Relaxed structures: Fm-3m KCl(100) on Amm2 BaTiO3(100)

4 cells of KCl(100) on 5 of BaTiO3(100), with [01-1] along [031]; the film is strained by +1.8% and +1.6% in the plane and −0.2% along its normal. The learned potential PET-MAD placed the film on the substrate, for up to three pairs of terminations. DFT then relaxed up to 6 Å on each side of the interface, with the rest of the substrate held and the rest of the film rigid, and the same atoms of each slab alone.

The interface (25 Ba, 24 Cl, 24 K, 75 O and 25 Ti atoms), relaxed in r2SCAN+rVV10:
173
Lattice="-8.0162 4.0134 0 -4.0345 -8.0268 0 0 0 50.4" pbc="T T F"
O -5.98 -5.962 7.142
O -9.983 -1.949 7.142
O -5.97 -1.949 7.142
O -1.956 -1.949 7.142
O -5.959 2.065 7.142
Ba -8.033 -4.016 7.189
Ba -4.02 -4.016 7.189
Ba -8.022 -0.002 7.189
Ba -4.009 -0.002 7.189
Ba -8.012 4.011 7.189
Ti -6.064 -6.054 9.034
O -7.977 -5.98 9.048
O -3.964 -5.98 9.048
O -10.003 -3.945 9.048
O -5.99 -3.945 9.048
Ti -10.067 -2.04 9.034
O -7.966 -1.967 9.048
Ti -6.053 -2.04 9.034
O -3.953 -1.967 9.048
Ti -2.04 -2.04 9.034
O -9.992 0.068 9.048
O -5.979 0.068 9.048
O -1.966 0.068 9.048
O -7.956 2.046 9.048
Ti -6.043 1.973 9.034
O -5.981 -5.965 11.076
Ba -12.045 -4.01 11.085
Ba -8.031 -4.01 11.085
Ba -4.018 -4.01 11.085
O -9.984 -1.951 11.076
O -5.971 -1.951 11.076
O -1.958 -1.951 11.076
Ba -8.021 0.003 11.085
Ba -4.007 0.003 11.085
O -5.96 2.062 11.076
Ti -6.077 -6.061 13.046
O -7.961 -5.971 13.046
O -3.948 -5.971 13.046
O -9.995 -3.932 13.046
O -5.982 -3.932 13.046
Ti -10.08 -2.048 13.046
O -7.951 -1.958 13.046
Ti -6.067 -2.048 13.046
O -3.937 -1.958 13.046
Ti -2.054 -2.048 13.046
O -9.985 0.081 13.046
O -5.971 0.081 13.046
O -1.958 0.081 13.046
Ti -6.056 1.965 13.046
O -7.94 2.055 13.046
O -5.981 -5.965 15.032
Ba -12.045 -4.008 15.032
Ba -8.032 -4.008 15.032
Ba -4.019 -4.008 15.032
O -9.984 -1.952 15.032
O -5.97 -1.952 15.032
O -1.957 -1.952 15.032
Ba -8.022 0.005 15.032
Ba -4.008 0.005 15.032
O -5.96 2.062 15.032
Ti -6.077 -6.061 17.018
O -7.961 -5.971 17.018
O -3.948 -5.971 17.018
O -9.995 -3.932 17.018
O -5.982 -3.932 17.018
Ti -10.08 -2.048 17.018
O -7.951 -1.958 17.018
Ti -6.067 -2.048 17.018
O -3.937 -1.958 17.018
Ti -2.054 -2.048 17.018
O -9.985 0.081 17.018
O -5.971 0.081 17.018
O -1.958 0.081 17.018
Ti -6.056 1.965 17.018
O -7.94 2.055 17.018
O -5.981 -5.965 19.004
Ba -12.045 -4.008 19.004
Ba -8.032 -4.008 19.004
Ba -4.019 -4.008 19.004
O -9.984 -1.952 19.004
O -5.97 -1.952 19.004
O -1.957 -1.952 19.004
Ba -8.022 0.005 19.004
Ba -4.008 0.005 19.004
O -5.96 2.062 19.004
Ti -6.098 -6.076 20.938
O -7.958 -5.974 20.962
O -3.938 -5.957 20.989
O -9.992 -3.913 21.01
O -5.982 -3.92 20.961
Ti -10.108 -2.061 20.996
Ti -6.102 -2.071 20.953
O -7.943 -1.951 20.989
Ti -2.045 -2.05 20.983
O -3.904 -1.945 20.993
O -9.97 0.11 20.992
O -5.966 0.088 20.99
O -1.94 0.092 20.982
Ti -6.055 1.937 20.989
O -7.92 2.063 21.003
O -6.021 -5.938 22.9
O -5.965 -1.985 22.946
Ba -3.993 -3.959 22.999
O -9.991 -1.905 23
O -1.934 -1.933 23.048
Ba -3.958 -0.032 23.01
O -5.909 2.038 23
Ba -8.11 -3.981 23.08
Ba -8.048 0.033 23.054
Ba -7.962 3.963 23.114
Ti -6.064 -6.011 24.719
O -4.012 -5.892 24.817
Ti -6.121 -2.086 24.793
O -5.9 -0.031 24.848
O -5.937 -3.918 24.907
Ti -10.211 -1.977 24.931
O -1.917 0.202 24.942
Ti -5.938 1.761 24.913
O -7.92 -5.927 24.962
Ti -2.084 -2.022 25.002
O -7.89 -1.884 24.963
O -9.919 0.177 25.05
O -9.999 -3.729 25.083
O -3.88 -1.944 25.068
O -7.704 2.032 25.062
K -8.146 -0.323 27.328
Cl -1.598 -1.559 27.534
Cl -2.92 -5.497 27.628
K -10.375 -4.316 27.731
K -4.336 -2.808 27.684
Cl -5.438 0.929 27.675
K -6.547 -6.546 27.771
Cl -7.262 -3.415 27.886
Cl -6.296 -6.494 30.785
K -3.252 -5.451 30.774
Cl -10.387 -4.454 30.822
K -7.349 -3.421 30.84
Cl -4.298 -2.453 30.781
K -1.309 -1.49 30.764
Cl -8.305 -0.408 30.753
K -5.338 0.565 30.773
K -6.325 -6.462 33.894
Cl -3.312 -5.458 33.894
K -10.333 -4.455 33.894
Cl -7.32 -3.452 33.894
K -4.308 -2.448 33.894
Cl -1.295 -1.445 33.894
K -8.316 -0.442 33.894
Cl -5.303 0.562 33.894
Cl -6.325 -6.462 37.008
K -3.312 -5.458 37.008
Cl -10.333 -4.455 37.008
K -7.32 -3.452 37.008
Cl -4.308 -2.448 37.008
K -1.295 -1.445 37.008
Cl -8.316 -0.442 37.008
K -5.303 0.562 37.008
K -6.314 -6.453 40.126
Cl -3.318 -5.459 40.124
K -10.322 -4.446 40.126
Cl -7.326 -3.453 40.124
K -4.296 -2.439 40.126
Cl -1.301 -1.446 40.124
K -8.305 -0.433 40.126
Cl -5.309 0.561 40.124
Cl -6.325 -6.463 43.236
K -3.312 -5.457 43.217
Cl -10.333 -4.456 43.236
K -7.32 -3.45 43.217
Cl -4.308 -2.449 43.236
K -1.294 -1.444 43.217
Cl -8.316 -0.442 43.236
K -5.302 0.563 43.217

The strained slab of Fm-3m KCl(100) alone (24 Cl and 24 K atoms), relaxed in r2SCAN+rVV10:
48
Lattice="-8.0162 4.0134 0 -4.0345 -8.0268 0 0 0 28.8" pbc="T T F"
K -6.349 -6.461 6.643
Cl -3.337 -5.456 6.62
K -10.357 -4.447 6.646
Cl -7.344 -3.453 6.619
K -4.34 -2.45 6.645
Cl -1.318 -1.449 6.619
K -8.338 -0.44 6.646
Cl -5.328 0.561 6.619
Cl -6.336 -6.47 9.728
K -3.322 -5.468 9.723
Cl -10.34 -4.465 9.724
K -7.325 -3.46 9.724
Cl -4.32 -2.459 9.725
K -1.306 -1.453 9.72
Cl -8.329 -0.451 9.726
K -5.309 0.55 9.72
K -6.332 -6.475 12.839
Cl -3.32 -5.471 12.839
K -10.341 -4.468 12.839
Cl -7.328 -3.465 12.839
K -4.315 -2.462 12.839
Cl -1.303 -1.458 12.839
K -8.323 -0.455 12.839
Cl -5.311 0.549 12.839
Cl -6.332 -6.475 15.953
K -3.32 -5.471 15.953
Cl -10.341 -4.468 15.953
K -7.328 -3.465 15.953
Cl -4.315 -2.462 15.953
K -1.303 -1.458 15.953
Cl -8.323 -0.455 15.953
K -5.311 0.549 15.953
K -6.321 -6.466 19.072
Cl -3.326 -5.473 19.07
K -10.329 -4.459 19.072
Cl -7.334 -3.466 19.07
K -4.304 -2.453 19.072
Cl -1.309 -1.459 19.07
K -8.312 -0.446 19.072
Cl -5.317 0.548 19.07
Cl -6.333 -6.476 22.181
K -3.319 -5.47 22.162
Cl -10.341 -4.469 22.181
K -7.327 -3.464 22.162
Cl -4.316 -2.462 22.181
K -1.302 -1.457 22.162
Cl -8.324 -0.456 22.181
K -5.31 0.55 22.162

The interface (25 Ba, 24 Cl, 24 K, 75 O and 25 Ti atoms), relaxed in r2SCAN+rVV10:
173
Lattice="-8.0162 4.0134 0 -4.0345 -8.0268 0 0 0 50.4" pbc="T T F"
O -7.891 -5.929 6.91
O -3.878 -5.929 6.91
O -9.95 -3.867 6.911
O -5.936 -3.867 6.911
O -7.881 -1.916 6.91
O -3.867 -1.916 6.91
O -9.939 0.146 6.911
O -5.926 0.146 6.911
O -1.912 0.146 6.911
O -7.87 2.098 6.91
Ti -6.092 -6.077 7.03
Ti -10.095 -2.063 7.03
Ti -6.081 -2.063 7.03
Ti -2.068 -2.063 7.03
Ti -6.071 1.95 7.03
Ba -12.043 -4.007 8.827
Ba -8.029 -4.007 8.827
Ba -4.016 -4.007 8.827
Ba -8.018 0.006 8.827
Ba -4.005 0.006 8.827
O -5.973 -5.959 8.909
O -9.976 -1.945 8.909
O -5.963 -1.945 8.909
O -1.949 -1.945 8.909
O -5.952 2.068 8.909
Ti -6.096 -6.079 10.912
O -7.94 -5.962 10.896
O -3.927 -5.962 10.896
O -9.984 -3.913 10.896
O -5.971 -3.913 10.896
Ti -10.099 -2.066 10.912
Ti -6.086 -2.066 10.912
Ti -2.073 -2.066 10.912
O -7.93 -1.949 10.896
O -3.916 -1.949 10.896
O -9.974 0.1 10.896
O -5.96 0.1 10.896
O -1.947 0.1 10.896
Ti -6.075 1.947 10.912
O -7.919 2.064 10.896
O -5.981 -5.965 12.877
Ba -12.045 -4.008 12.877
Ba -8.032 -4.008 12.877
Ba -4.019 -4.008 12.877
O -9.984 -1.952 12.877
O -5.97 -1.952 12.877
O -1.957 -1.952 12.877
Ba -8.022 0.005 12.877
Ba -4.008 0.005 12.877
O -5.96 2.062 12.877
Ti -6.077 -6.061 14.863
O -7.961 -5.971 14.863
O -3.948 -5.971 14.863
O -9.995 -3.932 14.863
O -5.982 -3.932 14.863
Ti -10.08 -2.048 14.863
O -7.951 -1.958 14.863
Ti -6.067 -2.048 14.863
O -3.937 -1.958 14.863
Ti -2.054 -2.048 14.863
O -9.985 0.081 14.863
O -5.971 0.081 14.863
O -1.958 0.081 14.863
Ti -6.056 1.965 14.863
O -7.94 2.055 14.863
O -5.981 -5.965 16.848
Ba -12.045 -4.008 16.848
Ba -8.032 -4.008 16.848
Ba -4.019 -4.008 16.848
O -9.984 -1.952 16.848
O -5.97 -1.952 16.848
O -1.957 -1.952 16.848
Ba -8.022 0.005 16.848
Ba -4.008 0.005 16.848
O -5.96 2.062 16.848
Ti -6.077 -6.061 18.834
O -7.961 -5.971 18.834
O -3.948 -5.971 18.834
O -9.995 -3.932 18.834
O -5.982 -3.932 18.834
Ti -10.08 -2.048 18.834
O -7.951 -1.958 18.834
Ti -6.067 -2.048 18.834
O -3.937 -1.958 18.834
Ti -2.054 -2.048 18.834
O -9.985 0.081 18.834
O -5.971 0.081 18.834
O -1.958 0.081 18.834
Ti -6.056 1.965 18.834
O -7.94 2.055 18.834
O -5.983 -5.968 20.802
Ba -12.037 -4.003 20.793
Ba -8.029 -4.013 20.792
Ba -4.014 -4.003 20.791
O -9.984 -1.955 20.807
O -1.956 -1.952 20.817
O -5.972 -1.948 20.802
Ba -8.026 0.011 20.793
Ba -4.008 0.006 20.793
O -5.965 2.054 20.833
Ti -6.049 -6.061 22.842
O -3.948 -5.976 22.812
O -5.993 -3.951 22.813
O -1.976 -3.926 22.847
Ti -10.045 -2.036 22.849
O -7.983 -1.966 22.796
Ti -6.083 -2.033 22.841
O -3.955 -1.959 22.841
O -5.982 0.065 22.835
O -1.961 0.061 22.805
O -7.979 -5.988 22.85
O -9.993 -3.96 22.852
Ti -2.034 -2.001 22.854
Ti -6.044 1.969 22.854
O -7.947 2.052 22.85
Ba -4.023 -3.974 24.638
O -5.928 -5.978 24.712
Ba -8.004 -4.075 24.695
Ba -11.991 -3.968 24.704
O -6.037 -1.976 24.719
O -9.963 -1.944 24.736
Ba -8.07 0.02 24.71
Ba -4.038 -0.026 24.702
O -1.968 -1.882 24.764
O -5.962 2.016 24.815
K -5.988 1.591 27.685
K -1.969 -0.642 27.847
Cl -7.093 -5.428 27.921
Cl -11.086 -3.532 27.946
Cl -4.897 -1.496 27.927
K -7.964 -2.434 27.963
Cl -8.984 0.432 27.952
K -4.04 -4.612 28.109
K -7.049 -5.543 31.011
K -11.014 -3.551 31.034
Cl -8.005 -2.51 31.032
K -4.987 -1.481 31.015
Cl -1.973 -0.512 30.996
K -8.982 0.505 31.038
Cl -6 1.497 30.979
Cl -4.003 -4.529 31.086
Cl -7.011 -5.528 34.132
K -3.999 -4.524 34.132
Cl -11.02 -3.521 34.132
K -8.007 -2.518 34.132
Cl -4.994 -1.514 34.132
K -1.982 -0.511 34.132
Cl -9.002 0.492 34.132
K -5.99 1.496 34.132
K -7.011 -5.528 37.247
Cl -3.999 -4.524 37.247
K -11.02 -3.521 37.247
Cl -8.007 -2.518 37.247
K -4.994 -1.514 37.247
Cl -1.982 -0.511 37.247
K -9.002 0.492 37.247
Cl -5.99 1.496 37.247
Cl -7.017 -5.529 40.363
K -3.988 -4.516 40.365
Cl -11.026 -3.522 40.363
K -7.996 -2.509 40.365
Cl -5 -1.515 40.363
K -1.97 -0.502 40.365
Cl -9.008 0.492 40.363
K -5.978 1.505 40.365
K -7.011 -5.526 43.455
Cl -3.999 -4.525 43.474
K -11.019 -3.52 43.455
Cl -8.007 -2.518 43.474
K -4.994 -1.513 43.455
Cl -1.982 -0.512 43.474
K -9.002 0.494 43.455
Cl -5.99 1.495 43.474
